Relaxed structures: amorphous W51Mo49

A learned potential made each cell by melting and quenching, and DFT then relaxed it at 0 K.

A cell of the glass, with its volume free (49 Mo and 51 W atoms), relaxed in r2SCAN:
100
Lattice="11.7672 0 0 0 11.7672 0 0 0 11.7672" pbc="T T T"
W 9.755 8.753 0.014
Mo 1.365 5.599 0.447
Mo 8.402 6.495 0.417
W 2.207 10.095 0.411
Mo 8 1.864 0.493
Mo 2.61 2.741 0.784
W 7.222 9.27 0.757
Mo 6.768 4.452 1.019
W 9.879 4.078 1.125
W 0.462 8.201 1.082
W 11.128 1.727 1.234
W 3.336 7.449 1.27
W 9.095 11.489 1.391
W 4.873 9.573 1.806
Mo 5.541 2.24 1.869
W 3.627 4.854 2.082
Mo 10.555 6.523 2.076
W 11.508 10.625 2.248
W 1.539 0.803 2.336
Mo 6.453 6.898 2.312
W 0.835 3.726 2.455
Mo 9.295 8.969 2.499
Mo 4.024 0.23 2.612
Mo 6.875 11.383 2.839
Mo 8.301 2.543 2.924
Mo 2.323 9.481 2.943
Mo 1.374 6.674 3.062
W 8.505 5.251 3.205
W 5.761 4.356 3.593
Mo 4.22 7.199 3.732
W 10.833 1.081 3.84
W 3.333 2.512 3.764
W 6.801 8.878 3.964
Mo 6.047 1.611 4.34
Mo 10.928 4.588 4.263
W 11.623 9.207 4.352
W 4.381 10.196 4.445
W 2.314 4.842 4.522
W 9.266 7.411 4.529
W 9.072 10.366 4.748
W 1.754 11.321 4.807
W 6.726 6.401 5.093
Mo 1.031 2.232 5.21
Mo 8.526 1.005 5.303
Mo 2.456 8.374 5.31
Mo 7.82 3.628 5.388
W 0.231 6.912 5.474
W 6.488 10.807 5.811
W 3.93 0.907 5.885
Mo 10.314 2.953 6.081
W 5.234 3.692 6.126
Mo 4.035 6.06 6.081
W 11.118 0.001 6.246
W 5.176 8.405 6.299
W 9.469 5.729 6.429
W 10.244 8.918 6.677
Mo 0.694 4.741 6.801
W 7.74 8.403 6.887
Mo 2.811 3.193 6.957
W 6.413 1.337 7.059
W 0.919 9.582 7.128
Mo 3.565 10.292 7.158
W 1.875 0.526 7.624
Mo 6.51 5.939 7.635
Mo 8.525 10.906 7.631
Mo 7.889 3.792 7.934
Mo 2.392 7.543 7.898
Mo 9.374 1.545 8.086
Mo 11.372 6.913 8.103
Mo 0.338 2.36 8.307
W 3.767 5.341 8.523
Mo 5.984 10.423 8.621
Mo 5.387 3.282 8.72
Mo 10.488 4.232 8.696
Mo 4.969 7.819 8.807
W 11.287 11.253 8.803
W 4.31 0.644 9.138
W 8.816 6.384 9.1
Mo 9.984 8.916 9.25
Mo 1.262 5.277 9.446
Mo 7.209 1.316 9.584
W 2.404 10.244 9.573
W 2.781 2.795 9.713
Mo 7.366 8.445 9.853
Mo 6.46 5.388 10.145
Mo 0.551 8.376 10.126
Mo 8.64 11.1 10.403
W 8.612 3.88 10.525
W 2.868 7.508 10.52
W 10.183 1.55 10.56
Mo 1.31 0.876 10.658
W 10.753 6.16 10.904
W 4.765 9.771 10.891
W 0.201 3.491 11.106
W 3.933 5.048 11.116
W 5.347 2.668 11.151
Mo 11.408 10.832 11.395
Mo 3.707 0.431 11.727
Mo 5.53 7.227 11.686
Mo 6.271 11.693 11.742

A cell of the glass, with its volume free (49 Mo and 51 W atoms), relaxed in r2SCAN:
100
Lattice="11.7701 0 0 0 11.7701 0 0 0 11.7701" pbc="T T T"
Mo 10.664 5.546 0.223
Mo 6.642 11.745 0.171
Mo 7.926 6.368 0.418
W 0.757 7.617 0.412
W 0.659 0.421 0.602
W 5.864 4.387 0.746
W 7.828 2.3 0.835
W 10.899 10.063 0.801
Mo 3.533 5.917 0.853
W 5.708 7.519 1.042
W 7.943 9.38 1.229
W 1.106 4.683 1.428
W 10.791 2.689 1.546
W 9.412 0.265 1.56
Mo 4.962 1.675 1.61
W 3.208 8.512 1.72
W 2.139 2.038 2.021
Mo 8.64 4.498 2.035
W 2.935 11.178 2.007
Mo 10.358 7.424 2.088
W 5.591 9.965 2.4
Mo 3.638 4.208 2.692
W 0.883 9.174 2.838
W 7.188 0.27 2.949
W 11.594 0.25 3.104
W 6.285 5.583 3.067
Mo 1.666 6.549 3.135
Mo 7.879 7.691 3.241
W 6.457 2.927 3.322
W 10.992 4.98 3.346
Mo 9.785 9.629 3.326
Mo 9.336 2.381 3.749
Mo 4.742 7.621 3.664
Mo 4.631 0.324 3.846
W 0.647 2.834 3.977
W 3.437 9.783 4.394
Mo 3.719 2.613 4.631
W 1.93 0.341 4.666
Mo 8.681 4.795 4.808
Mo 11.06 7.118 4.849
W 6.72 9.717 4.84
Mo 9.068 11.599 4.9
Mo 0.021 10.225 5.144
W 4.188 5.54 5.183
Mo 1.971 7.712 5.327
W 6.463 1.096 5.518
Mo 1.645 4.822 5.514
W 6.941 6.756 5.489
Mo 11.119 1.164 5.728
W 6.426 3.951 5.722
Mo 9.162 9.111 5.91
W 10.96 3.971 6.095
Mo 4.706 7.99 6.286
Mo 8.649 2.027 6.558
Mo 3.586 0.701 6.696
W 1.536 2.306 6.675
Mo 2.64 9.609 6.847
W 5.274 10.642 6.874
Mo 3.978 3.699 6.991
Mo 9.493 6.661 7.024
W 11.549 8.845 7.215
Mo 0.558 6.26 7.368
W 7.694 11.146 7.507
W 0.92 11.469 7.481
W 6.993 8.391 7.674
W 8.438 4.191 7.828
Mo 5.936 5.657 7.758
W 3.171 6.313 7.853
Mo 10.156 11.497 7.888
W 6.09 2.207 8.034
Mo 10.833 2.353 8.396
W 1.67 3.906 8.705
Mo 9.291 9.025 8.672
Mo 4.662 8.827 8.831
Mo 10.835 4.802 8.948
W 3.58 1.885 8.984
Mo 1.641 8.445 9.009
W 3.084 10.802 9.245
Mo 8.221 1.585 9.435
W 5.774 11.576 9.408
Mo 8.439 6.442 9.503
Mo 11.177 7.288 9.518
W 4.33 4.529 9.714
Mo 1.254 0.932 9.768
W 11.589 10.197 9.972
Mo 7.036 4.263 10.122
Mo 5.728 6.725 10.242
Mo 1.461 5.762 10.42
Mo 7.09 8.864 10.437
W 8.703 10.842 10.582
W 10.34 1 10.831
W 5.625 2.253 10.783
W 9.419 3.65 10.8
W 3.306 7.663 10.777
W 0.323 3.188 11.07
Mo 9.701 8.208 11.304
Mo 3.652 0.526 11.475
Mo 4.816 9.853 11.508
W 3.014 3.218 11.56
Mo 1.902 9.972 11.563

A cell of the glass, with its volume free (49 Mo and 51 W atoms), relaxed in r2SCAN:
100
Lattice="11.7646 0 0 0 11.7646 0 0 0 11.7646" pbc="T T T"
W 9.962 6.029 0.05
W 4.267 9.561 0.034
W 2.587 0.137 0.061
W 7.578 0.58 0.168
Mo 9.238 10.377 0.64
W 8.943 3.275 0.82
Mo 11.477 3.859 0.869
Mo 1.902 8.995 0.862
W 6.384 2.941 1.07
W 2.515 4.634 1.199
Mo 7.196 5.842 1.235
W 0.745 6.569 1.156
Mo 4.13 6.932 1.301
Mo 10.886 8.529 1.308
W 6.395 8.881 1.529
Mo 5.396 11.709 1.491
W 0.395 11.304 1.557
Mo 9.981 0.904 1.784
W 3.921 2.331 1.785
W 1.325 2.204 2.223
Mo 2.906 11.307 2.523
W 5.088 4.796 2.59
W 9.869 5.608 2.585
W 8.648 8.076 2.696
W 7.595 1.632 2.997
Mo 7.81 10.787 2.98
W 0.606 4.825 3.282
W 2.306 6.885 3.263
Mo 4.077 9.07 3.324
Mo 10.477 10.223 3.281
W 10.39 2.834 3.441
W 7.754 4.277 3.43
Mo 1.189 9.355 3.395
Mo 6.317 6.91 3.494
Mo 3.133 4.184 3.986
W 11.255 7.418 4.039
W 0.435 0.584 4.09
Mo 5.248 11.591 4.117
W 3.053 1.571 4.398
Mo 5.605 2.504 4.535
W 9.384 0.467 4.671
W 6.64 9.102 4.82
Mo 4.233 6.959 4.89
W 8.389 6.469 5.122
Mo 2.584 10.891 5.122
Mo 1.035 3.212 5.244
Mo 9.233 9.416 5.231
W 10.377 4.78 5.263
Mo 8.34 2.98 5.569
Mo 5.938 4.844 5.635
Mo 7.063 0.122 5.838
Mo 1.454 5.716 5.788
W 1.816 8.275 5.814
W 11.658 10.554 5.873
W 10.932 1.731 6.324
W 4.446 9.45 6.35
Mo 3.795 3.522 6.496
W 10.882 7.061 6.601
W 4.473 0.581 6.802
W 1.86 1.31 6.834
Mo 6.141 7.18 6.776
Mo 6.414 2.715 7.272
Mo 8.65 8.306 7.269
W 9.217 11.345 7.345
W 3.639 6.31 7.4
Mo 2.196 10.275 7.61
Mo 11.337 4.696 7.75
Mo 8.312 5.229 7.663
W 6.63 9.922 7.821
Mo 9.093 2.316 8.02
Mo 11.309 9.2 8.16
W 2.24 4.194 8.469
Mo 1.381 7.12 8.484
W 11.504 11.757 8.528
Mo 5.487 5.186 8.802
Mo 6.927 0.502 8.935
Mo 4.449 2.439 8.898
W 0.101 2.529 8.919
W 4.408 8.328 8.977
Mo 7.17 7.54 9.149
W 9.959 6.644 9.185
Mo 4.434 11.033 9.249
W 2.29 0.808 9.327
W 9.047 9.849 9.541
W 7.145 2.796 9.987
Mo 9.871 3.857 10.041
W 2.116 9.565 10.018
Mo 9.508 0.896 10.258
Mo 0.577 5.156 10.4
Mo 7.641 5.233 10.553
Mo 2.824 6.732 10.627
W 11.741 7.958 10.628
W 6.604 10.01 10.718
W 11.585 10.612 10.934
Mo 4.924 1.164 11.041
Mo 2.317 2.882 11.044
Mo 5.641 7.164 11.11
Mo 0.05 1.583 11.346
W 4.706 4.317 11.271
W 8.376 8.05 11.474

A cell of the glass, with its volume free (49 Mo and 51 W atoms), relaxed in r2SCAN:
100
Lattice="11.7589 0 0 0 11.7589 0 0 0 11.7589" pbc="T T T"
W 4.547 9.155 0.002
W 0.144 6.883 0.271
Mo 8.552 3.166 0.43
W 10.36 8.859 0.617
Mo 8.889 6.252 1.005
W 8.957 11.259 0.972
W 1.726 0.35 1.074
W 6.03 6.764 1.062
Mo 3.136 7.235 1.185
Mo 6.252 10.918 1.34
Mo 4.468 1.605 1.541
Mo 3.871 4.397 1.461
W 11.04 4.484 1.536
Mo 10.654 1.68 1.651
Mo 1.52 2.908 1.82
Mo 6.59 4.345 1.909
W 7.352 1.647 2.126
Mo 3.475 10.411 2.053
Mo 0.923 8.733 2.3
W 8.246 8.855 2.311
W 1.52 5.846 2.705
Mo 5.417 8.721 2.726
W 10.505 6.94 2.884
W 10.737 10.515 2.873
Mo 9.007 4.108 3.13
W 4.615 5.856 3.452
W 7.506 6.74 3.584
Mo 5.613 0.113 3.723
Mo 3.056 0.851 3.739
Mo 0.608 1.173 3.802
Mo 5.171 3.025 3.8
Mo 3.006 8.005 3.789
Mo 9.842 1.422 3.946
Mo 2.742 3.569 3.914
Mo 8.234 11.192 3.935
Mo 11.73 4.34 4.217
Mo 1.499 10.327 4.333
W 7.251 2.078 4.697
W 9.476 8.732 4.791
W 6.818 9.37 4.893
Mo 4.272 10.292 5.042
Mo 0.289 7.713 5.061
Mo 7.024 4.898 5.261
W 9.732 6.075 5.335
Mo 5.123 7.264 5.442
W 2.256 5.962 5.483
Mo 10.953 10.859 5.558
W 9.354 3.565 5.764
Mo 4.454 4.533 5.974
Mo 4.489 1.618 6.061
W 11.446 2.007 6.22
Mo 2.046 3.159 6.314
Mo 9.025 0.883 6.396
Mo 7.732 7.321 6.368
W 2.903 8.736 6.399
Mo 1.766 0.408 6.472
W 6.426 11.668 6.595
Mo 11.695 4.972 6.795
W 8.454 10.053 7.136
Mo 6.97 2.915 7.152
Mo 5.578 8.836 7.416
W 0.887 9.959 7.41
W 10.4 8.213 7.593
W 1.29 7.254 7.782
W 3.948 11.101 7.759
Mo 3.833 6.513 7.916
W 8.968 5.532 8.08
W 6.285 5.714 8.088
W 9.787 2.946 8.258
W 10.908 11.688 8.411
W 2.965 1.71 8.535
W 4.65 3.685 8.508
Mo 8.078 0.633 8.714
Mo 2.211 4.612 8.696
Mo 0.502 2.444 8.763
W 7.721 8.018 8.885
W 5.482 1.231 9.066
W 3.147 9.198 9.226
Mo 11.674 5.786 9.314
Mo 6.11 10.307 9.424
W 7.61 3.212 9.673
W 1.547 11.639 9.738
W 0.118 8.906 9.817
W 5.33 7.513 9.998
W 9.183 10.164 9.966
W 2.377 7.068 10.346
W 9.688 7.21 10.314
Mo 9.794 1.415 10.527
W 4.37 5.172 10.747
Mo 7.389 5.651 10.728
Mo 10.21 4.421 10.777
W 3.001 2.554 10.987
W 3.956 11.752 11.056
Mo 7.11 0.54 11.193
Mo 0.326 2.305 11.391
W 5.7 2.895 11.392
W 11.289 11.251 11.431
W 7.538 8.694 11.523
W 1.629 4.856 11.603
Mo 1.763 9.568 11.742

A cell of the glass, with its volume free (49 Mo and 51 W atoms), relaxed in r2SCAN:
100
Lattice="11.7665 0 0 0 11.7665 0 0 0 11.7665" pbc="T T T"
W 6.134 0.57 0.234
Mo 1.62 6.802 0.264
W 1.686 2.021 0.397
W 4.483 2.784 0.496
Mo 7.311 3.073 0.529
Mo 8.475 7.533 0.467
W 5.765 8.308 0.461
W 4.276 6.058 0.741
W 0.138 4.575 0.791
W 10.271 2.592 1.167
W 10.013 9.485 1.224
W 2.105 10.781 1.162
Mo 11.579 0.083 1.319
W 4.932 10.474 1.588
Mo 8.715 0.484 1.694
Mo 2.873 4.229 1.885
W 8.72 5.187 1.862
Mo 10.815 6.814 1.914
W 3.47 8.195 2.163
Mo 3.517 1.029 2.283
Mo 5.949 4.321 2.454
Mo 7.462 10.001 2.494
Mo 0.578 9.009 2.604
W 6.289 1.477 2.65
Mo 6.557 7.194 2.669
W 1.455 6.115 2.801
Mo 1.097 2.709 2.865
Mo 8.451 2.913 3.244
W 10.533 1.431 3.62
Mo 9.148 7.701 3.602
Mo 4.368 6.103 3.746
W 2.991 10.44 3.732
Mo 0.917 0.096 3.826
Mo 10.85 4.452 3.765
W 10.13 10.402 3.762
W 4.139 2.927 3.906
Mo 7.648 5.06 4.349
W 5.491 11.462 4.258
W 5.079 8.866 4.434
W 2.408 7.892 4.566
W 8.138 0.382 4.737
W 11.535 6.961 4.842
W 2.182 4.981 5.01
Mo 7.547 9.496 5.107
Mo 6.494 2.465 5.232
Mo 3.332 0.855 5.373
W 0.681 2.48 5.365
Mo 0.75 9.857 5.423
Mo 6.602 6.995 5.612
W 9.59 3.048 5.796
Mo 4.978 4.697 5.803
Mo 9.489 5.883 6.036
W 10.675 0.345 6.085
Mo 10.294 8.832 6.151
Mo 3.405 9.949 6.367
Mo 4.001 7.141 6.574
Mo 2.862 2.932 6.73
W 0.192 4.806 6.714
Mo 6.077 11.751 6.852
Mo 7.578 4.571 6.981
W 1.435 7.552 6.976
W 8.731 10.6 7.124
Mo 1.367 0.182 7.18
W 8.099 7.857 7.542
W 5.645 9.171 7.528
W 8.048 1.705 7.57
W 5.286 3.019 7.713
Mo 0.356 2.405 7.965
Mo 10.898 6.973 8.015
W 2.883 5.129 8.098
Mo 3.794 0.376 8.235
W 5.857 6.025 8.291
W 11.707 9.909 8.323
Mo 9.788 3.483 8.549
W 10.292 0.469 8.641
Mo 2.728 9.666 8.878
W 7.412 11.185 9.28
Mo 8.796 6.157 9.353
Mo 2.815 2.438 9.487
Mo 7.357 3.79 9.479
W 0.12 4.987 9.528
W 1.53 7.322 9.496
Mo 9.553 9.125 9.506
Mo 5.78 1.582 9.711
Mo 4.256 7.178 9.924
W 6.948 8.183 9.859
Mo 1.191 0.042 10.088
W 4.926 4.303 10.177
W 5.176 10.162 10.199
W 11.459 2.383 10.538
W 8.623 1.638 10.637
W 2.387 4.601 10.814
Mo 10.227 11.312 10.949
W 10.819 7.124 11.036
W 3.58 0.261 11.123
W 0.357 9.449 11.091
W 9.517 4.546 11.189
Mo 6.727 5.808 11.407
Mo 3.119 8.995 11.405
Mo 7.725 10.265 11.704
